Relaxed surfaces of ScTmS4Cu2 (P2/m)

Miller indices refer to the conventional cell with roughly a = 6.6 Å, b = 3.8 Å, c = 6.1 Å, beta = 89.6°. A slab's termination, or an adsorbate's site, needn't be the most stable one. Unless it was free, the lattice is the bulk crystal's, which may come from another functional.

A (11-1) slab (8 Cu, 16 S, 4 Sc and 4 Tm atoms), relaxed in r2SCAN:
32
Lattice="7.1843 0 0 -2.0008 7.257 0 0 0 25.7069" pbc="T T F"
S 1.26 2.33 8.016
S 0.232 6.027 8.256
Cu 1.914 4.498 8.39
Tm -0.924 3.686 8.597
S 4.025 5.15 8.615
Sc 0.152 0.148 8.763
S 5.019 1.346 8.838
Cu 3.04 2.304 9.41
Cu 0.021 5.961 10.526
S 0.297 0.16 11.224
S -0.741 3.716 11.175
Tm 4.132 5.074 11.318
Sc 5.157 1.463 11.386
S 2.91 2.72 11.653
S 1.903 6.454 11.719
Cu 1.239 4.212 12.207
Cu 7.123 0.078 13.5
S 4.457 5.094 13.988
S 5.452 1.571 14.054
Sc 3.204 2.827 14.321
Tm 2.228 6.473 14.389
S 1.919 0.575 14.532
S 0.88 4.131 14.483
Cu -0.845 5.587 15.181
Cu 5.321 1.986 16.297
S 3.342 2.944 16.869
Sc 1.025 4.142 16.944
Tm 2.101 0.604 17.11
S 2.335 6.398 17.092
Cu 4.446 7.05 17.317
S -1.055 5.521 17.451
S -0.083 1.961 17.691

A (001) slab (6 Cu, 12 S, 3 Sc and 3 Tm atoms), relaxed in r2SCAN:
24
Lattice="3.7928 0 0 0 6.5024 0 0 0 32.0983" pbc="T T F"
Cu 0 4.33 8.013
S 0 2.119 8.43
S 1.896 5.472 8.375
Sc 0 0.054 9.92
Tm 1.896 3.212 9.969
S 1.896 1.002 11.439
S 0 4.38 11.453
Cu 0 2.087 12.251
Cu 0 4.426 13.743
S 0 2.131 14.539
S 1.896 5.474 14.564
Tm 1.896 3.248 16.049
Sc 0 6.499 16.049
S 1.896 1.021 17.535
S 0 4.365 17.559
Cu 0 2.07 18.355
Cu 0 4.408 19.847
S 0 2.116 20.645
S 1.896 5.494 20.659
Tm 1.896 3.284 22.129
Sc 0 6.441 22.178
S 1.896 1.023 23.724
S 0 4.376 23.669
Cu 0 2.166 24.086

A (201) slab (8 Cu, 16 S, 4 Sc and 4 Tm atoms), relaxed in r2SCAN:
32
Lattice="3.7928 0 0 0 13.8257 0 0 0 25.4276" pbc="T T F"
S 1.896 12.513 8.027
S 0 5.694 8.103
Cu 0 13.695 8.305
Tm 1.896 3.952 8.505
S 0 2.073 8.637
S 1.896 9.04 8.596
Sc 0 10.9 8.608
Cu 0 7.766 9.082
Cu 0 5.395 10.427
S 1.896 4.151 11.077
S 0 11.084 11.081
Sc 0 2.344 11.223
Tm 1.896 9.175 11.283
S 1.896 0.553 11.47
S 0 7.37 11.579
Cu 0 13.193 11.963
Cu 0 10.673 13.465
S 0 2.67 13.849
S 1.896 9.488 13.957
Tm 1.896 0.865 14.145
Sc 0 7.697 14.204
S 0 12.782 14.347
S 1.896 5.89 14.35
Cu 0 4.645 15.001
Cu 0 2.274 16.346
S 1.896 1.001 16.832
S 0 7.968 16.791
Sc 0 12.966 16.819
Tm 1.896 6.089 16.922
Cu 0 10.172 17.122
S 0 4.347 17.325
S 1.896 11.353 17.4

A (110) slab (8 Cu, 16 S, 4 Sc and 4 Tm atoms), relaxed in r2SCAN:
32
Lattice="6.1015 0 0 0.0018 7.5277 0 0 0 27.3713" pbc="T T F"
S 4.689 3.815 7.633
S 4.692 7.392 7.665
Tm 5.929 1.848 8.711
Sc 5.871 5.592 8.822
Cu 3.691 3.79 9.659
Cu 3.745 7.389 9.712
S 1.472 7.468 9.763
S 1.417 3.758 9.883
Cu 2.256 1.841 10.937
S 4.579 1.883 10.966
S 4.525 5.544 10.987
Tm 0.031 7.465 12.001
Sc 0.04 3.695 12.052
S 1.49 1.856 13.138
S 1.487 5.549 13.144
Cu 3.778 5.504 13.176
S 4.615 3.644 14.234
Cu 2.329 7.524 14.195
S 4.62 7.479 14.227
Sc 6.065 1.805 15.319
Tm 6.076 5.563 15.37
S 1.526 3.618 16.405
Cu 3.849 3.659 16.434
S 1.582 7.484 16.384
S 4.688 1.742 17.488
S 4.635 5.56 17.609
Cu 2.414 1.711 17.712
Cu 2.362 5.639 17.659
Sc 0.236 7.436 18.55
Tm 0.176 3.652 18.66
S 1.416 1.686 19.738
S 1.415 5.637 19.706
